Relaxed structures from a DFT study of S at the Σ5 (001) twist grain boundary in fcc Ir

They can include metastable forms and reference structures, such as a clean host or a free molecule. Learned potentials proposed many of the starting structures, and made any amorphous part.

A periodic cell (139 Ir and 1 S atoms), relaxed in r2SCAN with the first 20 atoms held:
140
Lattice="6.0794 6.0794 0 -6.0794 6.0794 0 -1.2228 -2.4329 27.4378" pbc="T T T"
Ir -0.001 0.001 0.864
Ir -0.001 6.08 0.864
Ir -1.23 2.445 1.172
Ir 1.23 3.635 1.172
Ir -2.444 4.85 1.172
Ir 3.635 4.849 1.172
Ir -3.634 7.31 1.171
Ir 2.445 7.31 1.171
Ir -1.23 8.524 1.172
Ir 1.23 9.714 1.172
Ir -1.815 -0.624 26.271
Ir -0.621 1.839 26.271
Ir -3.026 3.052 26.274
Ir 3.053 3.052 26.274
Ir -5.492 4.243 26.271
Ir 0.587 4.243 26.271
Ir -1.815 5.455 26.271
Ir -0.621 7.919 26.271
Ir -4.259 6.686 26.572
Ir 1.82 6.686 26.572
Ir 0.607 1.809 2.997
Ir -3.039 3.04 3.037
Ir 3.04 3.04 3.037
Ir -0.603 4.268 2.997
Ir -4.267 5.473 2.998
Ir 1.812 5.474 2.998
Ir -1.809 6.685 2.998
Ir 4.269 6.686 2.998
Ir 0.606 7.891 2.997
Ir -0.604 10.349 2.998
Ir 0.002 0.001 4.935
Ir -1.201 2.435 4.932
Ir 1.206 3.647 4.933
Ir -2.433 4.876 4.932
Ir 3.648 4.875 4.932
Ir 0.002 6.08 4.936
Ir -3.644 7.284 4.932
Ir 2.436 7.283 4.932
Ir -1.204 8.513 4.933
Ir 1.205 9.725 4.932
Ir -3.038 3.04 6.848
Ir 0.626 1.821 6.853
Ir 3.042 3.04 6.854
Ir -0.621 4.259 6.851
Ir -4.258 5.456 6.852
Ir 1.823 5.456 6.853
Ir -1.819 6.703 6.853
Ir 4.261 6.702 6.851
Ir 0.625 7.901 6.851
Ir -0.622 10.338 6.853
Ir 0.002 0 8.773
Ir -1.203 2.44 8.769
Ir 1.208 3.645 8.777
Ir -2.437 4.874 8.769
Ir 3.647 4.874 8.776
Ir 0.002 6.079 8.774
Ir -3.644 7.286 8.776
Ir 2.441 7.285 8.768
Ir -1.203 8.514 8.777
Ir 1.208 9.719 8.769
Ir -1.813 0.618 10.701
Ir 0.59 1.804 10.698
Ir -3.037 3.039 10.678
Ir 3.043 3.039 10.662
Ir -0.615 4.266 10.703
Ir -4.262 5.462 10.701
Ir 1.807 5.492 10.696
Ir -1.803 6.667 10.696
Ir 0.622 7.894 10.703
Ir -0.585 10.356 10.697
Ir 1.2 3.657 12.53
Ir 3.658 4.882 12.53
Ir -3.653 7.277 12.533
Ir -1.191 8.502 12.527
Ir -1.226 2.447 12.551
Ir -4.845 3.633 12.551
Ir -2.447 4.849 12.552
Ir 2.454 7.309 12.554
Ir 0.005 -0.002 12.872
Ir 0.005 6.078 12.874
S 3.044 3.04 13.892
Ir -3.046 3.04 14.598
Ir -0.58 1.826 14.907
Ir -5.515 4.252 14.905
Ir 0.557 4.268 14.908
Ir -1.83 5.507 14.904
Ir 4.264 5.517 14.907
Ir -4.277 6.641 14.906
Ir 1.816 6.653 14.902
Ir -0.576 7.892 14.912
Ir -2.436 1.224 16.738
Ir 1.23 2.43 16.74
Ir -1.234 3.65 16.734
Ir 2.425 4.848 16.742
Ir -3.659 4.854 16.738
Ir -2.441 7.309 16.744
Ir 1.223 8.508 16.738
Ir -1.239 9.727 16.739
Ir -0.005 0.001 16.772
Ir -0.006 6.082 16.772
Ir -1.842 -0.607 18.667
Ir -0.62 1.828 18.675
Ir -3.047 3.039 18.671
Ir 3.033 3.039 18.655
Ir 0.603 4.245 18.666
Ir -5.47 4.25 18.675
Ir -1.836 5.465 18.674
Ir -4.251 6.686 18.674
Ir 1.824 6.694 18.681
Ir -0.613 7.913 18.668
Ir -0.004 -0.008 20.596
Ir -2.426 1.225 20.588
Ir -4.874 2.416 20.59
Ir 1.204 2.423 20.589
Ir -1.224 3.66 20.582
Ir -3.658 4.863 20.588
Ir 2.426 4.864 20.589
Ir -0.004 6.071 20.596
Ir -2.431 7.304 20.589
Ir -1.222 9.734 20.581
Ir -1.826 -0.598 22.509
Ir -0.615 1.815 22.51
Ir -3.055 3.043 22.505
Ir 3.024 3.042 22.501
Ir -5.464 4.25 22.509
Ir 0.614 4.251 22.509
Ir -1.828 5.483 22.509
Ir -4.26 6.687 22.513
Ir 1.822 6.687 22.514
Ir -0.614 7.893 22.509
Ir -2.448 1.215 24.446
Ir -4.864 2.421 24.444
Ir 1.214 2.423 24.443
Ir -1.221 3.647 24.403
Ir -3.652 4.873 24.442
Ir 2.429 4.873 24.441
Ir -2.451 7.295 24.445
Ir -1.221 9.724 24.402
Ir 0.009 0.002 24.451
Ir 0.008 6.08 24.452

A periodic cell (139 Ir and 1 S atoms), relaxed in r2SCAN with the first 20 atoms held:
140
Lattice="6.0794 6.0794 0 -6.0794 6.0794 0 -1.2228 -2.4329 27.4378" pbc="T T T"
Ir -0.001 0.001 0.864
Ir -0.001 6.08 0.864
Ir -1.23 2.445 1.172
Ir 1.23 3.635 1.172
Ir -2.444 4.85 1.172
Ir 3.635 4.849 1.172
Ir -3.634 7.31 1.171
Ir 2.445 7.31 1.171
Ir -1.23 8.524 1.172
Ir 1.23 9.714 1.172
Ir -1.815 -0.624 26.271
Ir -0.621 1.839 26.271
Ir -3.026 3.052 26.274
Ir 3.053 3.052 26.274
Ir -5.492 4.243 26.271
Ir 0.587 4.243 26.271
Ir -1.815 5.455 26.271
Ir -0.621 7.919 26.271
Ir -4.259 6.686 26.572
Ir 1.82 6.686 26.572
Ir 0.606 1.811 2.999
Ir -3.039 3.04 3.039
Ir 3.04 3.04 3.035
Ir -0.605 4.266 3.001
Ir -4.264 5.473 3.001
Ir 1.813 5.475 3
Ir -1.811 6.685 3
Ir 4.266 6.686 3.001
Ir 0.607 7.893 3.001
Ir -0.604 10.348 2.999
Ir 0.001 0.001 4.934
Ir -1.206 2.424 4.942
Ir 1.207 3.643 4.935
Ir -2.423 4.873 4.942
Ir 3.644 4.874 4.934
Ir 0.001 6.08 4.934
Ir -3.642 7.286 4.934
Ir 2.425 7.286 4.943
Ir -1.205 8.517 4.935
Ir 1.208 9.736 4.942
Ir 0.631 1.822 6.858
Ir -3.038 3.04 6.853
Ir 3.041 3.04 6.886
Ir -0.622 4.261 6.852
Ir -4.26 5.456 6.851
Ir 1.823 5.45 6.857
Ir -1.82 6.709 6.857
Ir 4.262 6.703 6.85
Ir 0.624 7.899 6.851
Ir -0.629 10.338 6.858
Ir 0.002 0 8.774
Ir -1.202 2.424 8.769
Ir 1.213 3.641 8.778
Ir -2.424 4.876 8.769
Ir 3.641 4.867 8.778
Ir 0.002 6.08 8.773
Ir -3.639 7.292 8.777
Ir 2.427 7.283 8.769
Ir -1.21 8.518 8.778
Ir 1.205 9.734 8.769
Ir -1.844 0.588 10.691
Ir 0.57 1.788 10.698
Ir -3.037 3.04 10.669
Ir -0.585 4.236 10.692
Ir -4.231 5.492 10.691
Ir 1.788 5.511 10.697
Ir -1.786 6.649 10.697
Ir 0.59 7.924 10.691
Ir -0.566 10.373 10.697
S 3.046 3.037 11.361
Ir -1.238 2.435 12.547
Ir -4.834 3.646 12.546
Ir -2.435 4.836 12.547
Ir 2.441 7.323 12.548
Ir 1.178 3.644 12.559
Ir 3.644 4.904 12.559
Ir -3.637 7.253 12.561
Ir -1.169 8.515 12.561
Ir 0.005 -0.001 12.869
Ir 0.005 6.078 12.869
Ir -3.044 3.039 14.592
Ir 3.035 3.039 14.612
Ir -0.605 1.813 14.895
Ir -5.487 4.264 14.893
Ir 0.583 4.282 14.912
Ir -1.816 5.482 14.891
Ir 4.279 5.492 14.911
Ir -4.289 6.667 14.909
Ir 1.807 6.677 14.889
Ir -0.594 7.875 14.915
Ir -2.437 1.227 16.729
Ir 1.225 2.437 16.721
Ir -1.237 3.647 16.725
Ir -3.655 4.85 16.729
Ir 2.432 4.855 16.723
Ir -2.444 7.302 16.723
Ir 1.229 8.509 16.728
Ir -1.232 9.721 16.718
Ir -0.004 0.001 16.769
Ir -0.003 6.08 16.77
Ir -1.84 -0.606 18.665
Ir -0.608 1.834 18.663
Ir -3.045 3.039 18.661
Ir 3.034 3.039 18.659
Ir -5.479 4.243 18.663
Ir 0.602 4.244 18.665
Ir -1.841 5.475 18.663
Ir -4.25 6.684 18.672
Ir 1.831 6.682 18.67
Ir -0.61 7.913 18.665
Ir -0.003 -0.008 20.591
Ir -2.43 1.224 20.585
Ir -4.875 2.423 20.585
Ir 1.206 2.421 20.586
Ir -1.221 3.655 20.578
Ir -3.652 4.864 20.586
Ir 2.427 4.862 20.585
Ir -0.003 6.071 20.591
Ir -2.429 7.305 20.585
Ir -1.222 9.735 20.578
Ir -1.826 -0.598 22.507
Ir -0.615 1.814 22.507
Ir -3.055 3.042 22.498
Ir 3.025 3.043 22.5
Ir -5.464 4.252 22.507
Ir 0.616 4.252 22.506
Ir -1.826 5.482 22.507
Ir -4.258 6.687 22.512
Ir 1.821 6.687 22.511
Ir -0.615 7.893 22.507
Ir 0.008 0.001 24.447
Ir -2.449 1.215 24.445
Ir -4.865 2.423 24.442
Ir 1.215 2.423 24.443
Ir -1.221 3.646 24.401
Ir -3.651 4.872 24.441
Ir 2.428 4.873 24.441
Ir 0.008 6.08 24.447
Ir -2.449 7.294 24.445
Ir -1.221 9.725 24.401

A periodic cell (140 Ir and 1 S atoms), relaxed in r2SCAN with the first 20 atoms held:
141
Lattice="6.0794 6.0794 0 -6.0794 6.0794 0 -1.2228 -2.4329 27.4378" pbc="T T T"
Ir -0.001 0.001 0.864
Ir -0.001 6.08 0.864
Ir -1.23 2.445 1.172
Ir 1.23 3.635 1.172
Ir -2.444 4.85 1.172
Ir 3.635 4.849 1.172
Ir -3.634 7.31 1.171
Ir 2.445 7.31 1.171
Ir -1.23 8.524 1.172
Ir 1.23 9.714 1.172
Ir -1.815 -0.624 26.271
Ir -0.621 1.839 26.271
Ir -3.026 3.052 26.274
Ir 3.053 3.052 26.274
Ir -5.492 4.243 26.271
Ir 0.587 4.243 26.271
Ir -1.815 5.455 26.271
Ir -0.621 7.919 26.271
Ir -4.259 6.686 26.572
Ir 1.82 6.686 26.572
Ir 0.61 1.812 2.99
Ir -3.036 3.043 3.028
Ir 3.046 3.041 3.029
Ir -0.6 4.273 2.99
Ir -4.263 5.477 2.992
Ir 1.817 5.476 2.991
Ir -1.802 6.687 2.991
Ir 4.275 6.687 2.988
Ir 0.611 7.892 2.988
Ir -0.599 10.351 2.989
Ir 0.011 0.009 4.92
Ir -1.196 2.44 4.918
Ir 1.215 3.648 4.918
Ir -2.426 4.878 4.919
Ir 3.657 4.881 4.915
Ir 0.01 6.083 4.922
Ir -3.631 7.287 4.917
Ir 2.445 7.289 4.918
Ir -1.192 8.52 4.921
Ir 1.213 9.731 4.921
Ir 0.637 1.824 6.831
Ir -3.028 3.044 6.835
Ir 3.061 3.047 6.829
Ir -0.608 4.262 6.834
Ir -4.246 5.463 6.833
Ir 1.839 5.466 6.828
Ir -1.805 6.708 6.83
Ir 4.273 6.711 6.834
Ir 0.639 7.908 6.832
Ir -0.607 10.353 6.829
Ir 1.248 3.647 8.722
Ir -2.419 4.881 8.747
Ir 0.027 6.079 8.73
Ir -3.629 7.299 8.744
Ir -1.181 8.528 8.744
Ir 0.012 0.012 8.752
Ir -1.188 2.44 8.753
Ir 3.668 4.887 8.756
Ir 2.452 7.294 8.76
Ir 1.221 9.735 8.755
Ir -3.009 3.041 10.64
Ir 3.055 3.063 10.645
Ir -0.541 4.257 10.63
Ir -1.784 6.728 10.622
Ir -1.794 0.615 10.701
Ir 0.623 1.832 10.686
Ir -4.256 5.506 10.652
Ir 1.828 5.484 10.692
Ir 0.621 7.884 10.669
Ir -0.597 10.36 10.676
Ir -2.295 4.946 12.391
Ir -1.202 2.47 12.531
Ir -4.904 3.616 12.482
Ir 1.245 3.652 12.532
Ir 3.642 4.853 12.536
Ir 2.464 7.306 12.528
Ir -3.604 7.358 12.488
Ir -1.208 8.529 12.526
Ir -0.058 0.039 12.826
Ir 0.062 6.099 12.869
S -3.699 4.792 14.056
Ir 3.023 3.033 14.549
Ir -3 2.783 14.663
Ir -0.603 1.789 14.916
Ir -5.671 4.212 14.905
Ir 0.597 4.232 14.908
Ir -1.708 5.485 14.891
Ir 4.216 5.474 14.916
Ir 1.766 6.63 14.905
Ir -4.319 6.765 14.872
Ir -0.642 7.879 14.923
Ir -0.04 -0.005 16.815
Ir -2.457 1.201 16.779
Ir 1.203 2.426 16.774
Ir -1.228 3.624 16.772
Ir 2.406 4.839 16.762
Ir -3.668 4.857 16.849
Ir -0.019 6.055 16.802
Ir -2.457 7.304 16.78
Ir 1.195 8.485 16.765
Ir -1.271 9.71 16.776
Ir -1.855 -0.625 18.694
Ir -0.627 1.822 18.694
Ir -3.061 3.03 18.683
Ir 2.999 3.028 18.696
Ir -5.494 4.231 18.685
Ir 0.583 4.253 18.706
Ir -1.854 5.471 18.693
Ir -4.271 6.68 18.697
Ir 1.822 6.679 18.699
Ir -0.631 7.901 18.688
Ir -0.018 -0.015 20.617
Ir -2.442 1.221 20.609
Ir -4.888 2.413 20.608
Ir 1.19 2.415 20.611
Ir -1.238 3.649 20.605
Ir -3.667 4.855 20.612
Ir 2.418 4.857 20.61
Ir -0.017 6.064 20.611
Ir -2.443 7.299 20.613
Ir -1.231 9.726 20.604
Ir -1.834 -0.605 22.524
Ir -0.624 1.809 22.522
Ir -3.063 3.038 22.519
Ir 3.013 3.037 22.519
Ir -5.473 4.244 22.523
Ir 0.605 4.251 22.526
Ir -1.836 5.479 22.525
Ir -4.27 6.682 22.528
Ir 1.815 6.685 22.53
Ir -0.622 7.887 22.521
Ir -1.225 3.642 24.411
Ir -3.656 4.871 24.448
Ir 2.423 4.872 24.449
Ir -1.224 9.723 24.412
Ir 0.005 0 24.457
Ir -2.455 1.212 24.455
Ir -4.869 2.419 24.453
Ir 1.211 2.419 24.452
Ir 0.005 6.079 24.458
Ir -2.455 7.292 24.454

A periodic cell (139 Ir and 1 S atoms), relaxed in r2SCAN with the first 20 atoms held:
140
Lattice="6.0794 6.0794 0 -6.0794 6.0794 0 -1.2228 -2.4329 27.4378" pbc="T T T"
Ir -0.001 0.001 0.864
Ir -0.001 6.08 0.864
Ir -1.23 2.445 1.172
Ir 1.23 3.635 1.172
Ir -2.444 4.85 1.172
Ir 3.635 4.849 1.172
Ir -3.634 7.31 1.171
Ir 2.445 7.31 1.171
Ir -1.23 8.524 1.172
Ir 1.23 9.714 1.172
Ir -1.815 -0.624 26.271
Ir -0.621 1.839 26.271
Ir -3.026 3.052 26.274
Ir 3.053 3.052 26.274
Ir -5.492 4.243 26.271
Ir 0.587 4.243 26.271
Ir -1.815 5.455 26.271
Ir -0.621 7.919 26.271
Ir -4.259 6.686 26.572
Ir 1.82 6.686 26.572
Ir 0.604 1.804 2.999
Ir -3.041 3.035 3.04
Ir 3.038 3.036 3.039
Ir -0.608 4.262 3
Ir -4.269 5.469 3.001
Ir 1.809 5.469 3.002
Ir -1.812 6.681 3.001
Ir 4.266 6.681 3.002
Ir 0.604 7.885 3
Ir -0.607 10.344 2.998
Ir -0.004 -0.01 4.941
Ir -1.207 2.424 4.939
Ir 1.2 3.634 4.936
Ir -2.438 4.864 4.938
Ir 3.64 4.865 4.937
Ir -0.004 6.07 4.938
Ir -3.648 7.274 4.936
Ir 2.43 7.275 4.94
Ir -1.209 8.504 4.939
Ir 1.201 9.716 4.937
Ir 0.619 1.806 6.86
Ir -3.038 3.024 6.867
Ir 3.033 3.026 6.861
Ir -0.627 4.241 6.859
Ir -4.265 5.441 6.859
Ir 1.811 5.443 6.861
Ir -1.83 6.683 6.854
Ir 4.253 6.684 6.859
Ir 0.613 7.893 6.856
Ir -0.631 10.323 6.857
Ir -0.003 -0.019 8.779
Ir -1.207 2.411 8.786
Ir 1.203 3.622 8.787
Ir 3.634 4.85 8.784
Ir -2.438 4.86 8.785
Ir -0.008 6.059 8.776
Ir -3.653 7.262 8.788
Ir 2.413 7.265 8.769
Ir -1.218 8.488 8.776
Ir 1.194 9.71 8.784
Ir -1.838 0.586 10.691
Ir 0.601 1.789 10.731
Ir -3.045 3.014 10.668
Ir 3.019 2.987 10.703
Ir -0.602 4.248 10.716
Ir -4.26 5.45 10.722
Ir 1.794 5.454 10.717
Ir -1.82 6.662 10.718
Ir 0.594 7.875 10.713
Ir -0.623 10.318 10.705
Ir -1.254 2.439 12.536
Ir -4.841 3.598 12.549
Ir 3.594 4.812 12.539
Ir 2.437 7.29 12.547
Ir -1.22 8.505 12.548
Ir 1.216 3.609 12.563
Ir -2.437 4.816 12.552
Ir -0.154 -0.088 12.683
Ir -3.54 7.302 12.719
Ir 0.012 6.07 12.848
S -4.864 6.568 14.357
Ir -3.032 3.076 14.594
Ir 3.058 3.111 14.661
Ir -0.594 1.831 14.914
Ir -5.457 4.318 14.912
Ir 0.608 4.286 14.901
Ir -1.782 5.512 14.868
Ir 4.253 5.507 14.892
Ir 1.809 6.707 14.898
Ir -0.593 7.922 14.902
Ir -2.438 1.249 16.74
Ir 1.259 2.459 16.739
Ir -1.22 3.67 16.712
Ir 2.439 4.873 16.729
Ir -2.435 7.315 16.708
Ir 1.234 8.551 16.715
Ir -1.233 9.747 16.722
Ir -0.004 0.026 16.815
Ir -3.618 4.878 16.752
Ir 0.005 6.102 16.764
Ir -4.23 6.705 18.645
Ir -1.833 -0.589 18.663
Ir -0.598 1.859 18.661
Ir -3.035 3.051 18.66
Ir 3.044 3.053 18.654
Ir -5.464 4.266 18.658
Ir 0.605 4.276 18.667
Ir -1.83 5.496 18.659
Ir 1.834 6.706 18.673
Ir -0.599 7.934 18.658
Ir 0.006 0.009 20.589
Ir -2.43 1.252 20.578
Ir -4.881 2.435 20.582
Ir 1.216 2.439 20.58
Ir -1.214 3.669 20.584
Ir -3.644 4.879 20.585
Ir 2.448 4.881 20.579
Ir 0.011 6.073 20.582
Ir -2.421 7.319 20.582
Ir -1.212 9.751 20.579
Ir -1.818 -0.587 22.506
Ir -0.611 1.825 22.503
Ir -3.051 3.054 22.5
Ir 3.031 3.055 22.497
Ir -5.459 4.262 22.505
Ir 0.619 4.26 22.509
Ir -1.821 5.494 22.505
Ir -4.253 6.699 22.508
Ir 1.827 6.696 22.509
Ir -0.608 7.902 22.505
Ir 0.011 0.008 24.445
Ir -2.447 1.22 24.443
Ir -4.862 2.426 24.44
Ir 1.219 2.428 24.439
Ir -1.219 3.65 24.406
Ir -3.651 4.879 24.44
Ir 2.431 4.879 24.439
Ir 0.012 6.084 24.445
Ir -2.445 7.3 24.442
Ir -1.218 9.73 24.405

A slab (140 Ir and 1 S atoms), relaxed in r2SCAN with the first 20 atoms held:
141
Lattice="6.0794 6.0794 0 -6.0794 6.0794 0 0 0 38.07" pbc="T T F"
Ir -0.622 1.843 17.868
Ir -3.026 3.053 17.868
Ir 3.053 3.053 17.868
Ir 0.588 4.247 17.868
Ir -1.816 5.457 17.868
Ir 4.263 5.458 17.868
Ir -0.622 7.922 17.868
Ir 0.588 10.327 17.868
Ir -4.258 6.689 18.172
Ir 1.821 6.69 18.172
Ir -1.219 3.65 19.899
Ir -1.219 9.73 19.899
Ir 0.013 1.208 20.204
Ir 2.418 2.418 20.204
Ir -4.856 4.882 20.204
Ir 1.223 4.883 20.204
Ir -2.451 6.092 20.204
Ir 3.628 6.093 20.204
Ir 0.013 7.287 20.204
Ir 2.418 8.497 20.204
S 3.641 7.3 5.051
Ir -0.595 1.835 6.453
Ir -3.054 3.06 6.451
Ir 0.604 4.258 6.499
Ir -1.828 5.489 6.498
Ir 4.263 5.458 6.451
Ir -4.244 6.689 6.497
Ir 1.802 6.681 6.45
Ir -0.627 7.908 6.499
Ir -3.043 9.109 6.498
Ir 0.604 10.336 6.499
Ir -0.002 0.008 8.31
Ir 1.212 2.434 8.309
Ir -1.222 3.653 8.309
Ir -3.652 4.864 8.31
Ir 2.429 4.865 8.311
Ir -0.001 6.085 8.309
Ir -2.436 7.296 8.322
Ir 3.644 7.296 8.344
Ir 1.213 8.511 8.311
Ir -1.221 9.732 8.308
Ir -0.612 1.827 10.248
Ir 0.604 4.259 10.242
Ir 4.254 5.476 10.247
Ir 3.033 9.12 10.247
Ir 0.604 10.339 10.24
Ir 3.047 3.048 10.252
Ir -1.839 5.47 10.252
Ir -4.265 6.701 10.258
Ir 1.821 6.689 10.254
Ir -0.605 7.895 10.253
Ir 1.205 2.431 12.177
Ir -1.219 3.651 12.171
Ir -3.643 4.867 12.178
Ir 2.436 4.867 12.18
Ir -0.001 6.077 12.177
Ir -2.437 7.306 12.18
Ir 3.643 7.305 12.181
Ir 1.206 8.513 12.18
Ir -1.221 9.73 12.17
Ir -0.003 12.154 12.18
Ir -0.614 1.818 14.097
Ir 3.025 3.046 14.098
Ir 0.615 4.255 14.09
Ir -1.825 5.483 14.098
Ir 4.255 5.484 14.099
Ir -4.26 6.691 14.101
Ir 1.82 6.689 14.101
Ir -0.613 7.896 14.097
Ir 3.024 9.125 14.098
Ir 0.616 10.335 14.09
Ir 1.214 2.423 16.037
Ir -1.217 3.65 15.995
Ir -3.653 4.877 16.037
Ir 2.426 4.877 16.035
Ir -6.071 6.082 16.036
Ir 0.008 6.083 16.038
Ir -2.446 7.297 16.035
Ir 3.633 7.297 16.034
Ir 1.213 8.505 16.035
Ir -1.219 9.73 15.996
Ir -1.825 1.838 22.036
Ir 0.595 3.042 22.037
Ir -3.033 4.258 22.036
Ir 3.047 4.258 22.036
Ir -0.613 5.462 22.036
Ir -1.825 7.918 22.036
Ir 0.595 9.122 22.037
Ir -0.613 11.542 22.036
Ir -4.259 6.69 22.077
Ir 1.821 6.69 22.077
Ir -0.014 1.216 23.976
Ir 2.426 2.445 23.976
Ir -1.219 3.65 23.971
Ir 1.215 4.856 23.976
Ir -2.424 6.085 23.976
Ir 3.655 6.085 23.976
Ir -0.014 7.295 23.977
Ir 2.426 8.524 23.976
Ir -1.219 9.73 23.971
Ir 1.215 10.935 23.976
Ir 0.604 3.035 25.891
Ir -3.042 4.265 25.891
Ir 3.038 4.265 25.891
Ir -0.604 5.473 25.892
Ir -4.259 6.69 25.9
Ir 1.821 6.69 25.9
Ir -1.834 7.907 25.892
Ir 4.245 7.907 25.892
Ir 0.604 9.115 25.891
Ir -0.604 11.552 25.892
Ir -0.004 1.219 27.822
Ir 2.429 2.435 27.821
Ir -1.219 3.65 27.815
Ir 1.212 4.866 27.821
Ir -2.435 6.082 27.822
Ir 3.645 6.082 27.822
Ir -0.003 7.298 27.822
Ir 2.429 8.514 27.821
Ir -1.219 9.73 27.815
Ir 1.212 10.945 27.821
Ir -1.825 1.827 29.761
Ir 0.604 3.044 29.76
Ir -3.042 4.256 29.76
Ir 3.037 4.256 29.76
Ir -0.613 5.474 29.761
Ir 5.466 5.474 29.761
Ir -4.259 6.69 29.762
Ir 1.821 6.69 29.762
Ir -1.825 7.906 29.761
Ir 0.604 9.124 29.76
Ir -0.002 1.218 31.577
Ir 2.428 2.434 31.576
Ir -1.219 3.65 31.578
Ir -4.866 4.866 31.576
Ir 1.213 4.866 31.576
Ir -2.436 6.083 31.577
Ir 3.644 6.082 31.577
Ir -0.002 7.297 31.577
Ir 2.428 8.514 31.576
Ir -1.219 9.73 31.578

A slab (139 Ir and 1 S atoms), relaxed in r2SCAN with the first 20 atoms held:
140
Lattice="6.0794 6.0794 0 -6.0794 6.0794 0 0 0 38.07" pbc="T T F"
Ir -0.622 1.843 17.868
Ir -3.026 3.053 17.868
Ir 3.053 3.053 17.868
Ir 0.588 4.247 17.868
Ir -1.816 5.457 17.868
Ir 4.263 5.458 17.868
Ir -0.622 7.922 17.868
Ir 0.588 10.327 17.868
Ir -4.258 6.689 18.172
Ir 1.821 6.69 18.172
Ir -1.219 3.65 19.899
Ir -1.219 9.73 19.899
Ir 0.013 1.208 20.204
Ir 2.418 2.418 20.204
Ir -4.856 4.882 20.204
Ir 1.223 4.883 20.204
Ir -2.451 6.092 20.204
Ir 3.628 6.093 20.204
Ir 0.013 7.287 20.204
Ir 2.418 8.497 20.204
S 5.995 6.047 5.138
Ir -0.585 1.803 6.461
Ir -3.048 3.067 6.521
Ir 3.036 3.077 6.527
Ir 0.623 4.235 6.523
Ir -1.774 5.453 6.524
Ir 4.216 5.473 6.46
Ir 1.805 6.692 6.525
Ir -0.634 7.889 6.524
Ir 0.63 10.368 6.45
Ir 1.227 2.397 8.295
Ir -1.214 3.637 8.329
Ir -3.662 4.903 8.287
Ir 2.424 4.864 8.344
Ir -6.055 6.091 8.346
Ir -0.006 6.078 8.342
Ir -2.476 7.281 8.281
Ir 3.647 7.3 8.325
Ir 1.213 8.526 8.32
Ir -1.213 9.73 8.32
Ir -0.608 1.824 10.246
Ir -3.04 3.039 10.248
Ir -4.256 6.689 10.239
Ir -0.605 7.911 10.246
Ir -3.041 9.115 10.242
Ir 0.607 10.341 10.245
Ir 0.586 4.253 10.265
Ir -1.841 5.487 10.259
Ir 4.255 5.472 10.255
Ir 1.826 6.674 10.258
Ir 1.207 2.432 12.18
Ir -1.221 3.65 12.174
Ir -3.648 4.863 12.182
Ir 2.447 4.874 12.171
Ir 0.001 6.065 12.174
Ir -2.44 7.298 12.175
Ir 3.639 7.319 12.176
Ir 1.193 8.508 12.175
Ir -1.218 9.728 12.171
Ir -0.002 12.155 12.182
Ir -0.615 1.819 14.099
Ir 3.028 3.046 14.088
Ir 0.619 4.253 14.099
Ir -1.825 5.482 14.099
Ir 4.255 5.485 14.098
Ir -4.259 6.691 14.102
Ir 1.82 6.688 14.099
Ir -0.615 7.894 14.098
Ir 3.021 9.124 14.094
Ir 0.613 10.333 14.099
Ir 1.216 2.424 16.034
Ir -1.221 3.649 15.999
Ir -3.653 4.875 16.035
Ir 2.428 4.879 16.036
Ir -6.072 6.083 16.033
Ir 0.008 6.081 16.034
Ir -2.446 7.296 16.037
Ir 3.632 7.298 16.035
Ir 1.212 8.501 16.037
Ir -1.222 9.729 15.999
Ir -1.826 1.838 22.036
Ir 0.594 3.042 22.036
Ir -3.033 4.258 22.036
Ir 3.046 4.258 22.037
Ir -0.613 5.462 22.036
Ir -1.826 7.917 22.036
Ir 0.595 9.122 22.036
Ir -0.613 11.542 22.036
Ir -4.259 6.69 22.077
Ir 1.82 6.69 22.078
Ir -0.014 1.216 23.976
Ir 2.426 2.444 23.976
Ir -1.219 3.65 23.972
Ir 1.215 4.856 23.976
Ir -2.425 6.085 23.977
Ir 3.655 6.085 23.976
Ir -0.014 7.295 23.976
Ir 2.426 8.524 23.976
Ir -1.219 9.73 23.971
Ir 1.215 10.935 23.976
Ir 0.604 3.035 25.891
Ir -3.042 4.265 25.891
Ir 3.038 4.265 25.891
Ir -0.604 5.473 25.892
Ir -4.259 6.69 25.9
Ir 1.82 6.69 25.899
Ir -1.834 7.907 25.892
Ir 4.245 7.907 25.892
Ir 0.604 9.114 25.891
Ir -0.604 11.552 25.892
Ir -0.004 1.218 27.822
Ir 2.429 2.435 27.821
Ir -1.219 3.65 27.815
Ir 1.212 4.866 27.821
Ir -2.435 6.082 27.822
Ir 3.645 6.082 27.822
Ir -0.004 7.298 27.822
Ir 2.429 8.514 27.821
Ir -1.219 9.73 27.815
Ir 1.212 10.945 27.821
Ir -1.825 1.827 29.761
Ir 0.604 3.044 29.76
Ir -3.042 4.256 29.76
Ir 3.037 4.256 29.76
Ir -0.614 5.474 29.761
Ir 5.466 5.474 29.761
Ir -4.259 6.69 29.762
Ir 1.82 6.69 29.762
Ir -1.825 7.906 29.761
Ir 0.604 9.124 29.76
Ir -0.003 1.218 31.577
Ir 2.428 2.434 31.576
Ir -1.219 3.65 31.578
Ir -4.866 4.866 31.576
Ir 1.213 4.866 31.576
Ir -2.436 6.082 31.577
Ir 3.643 6.082 31.577
Ir -0.003 7.297 31.577
Ir 2.428 8.514 31.576
Ir -1.219 9.73 31.578
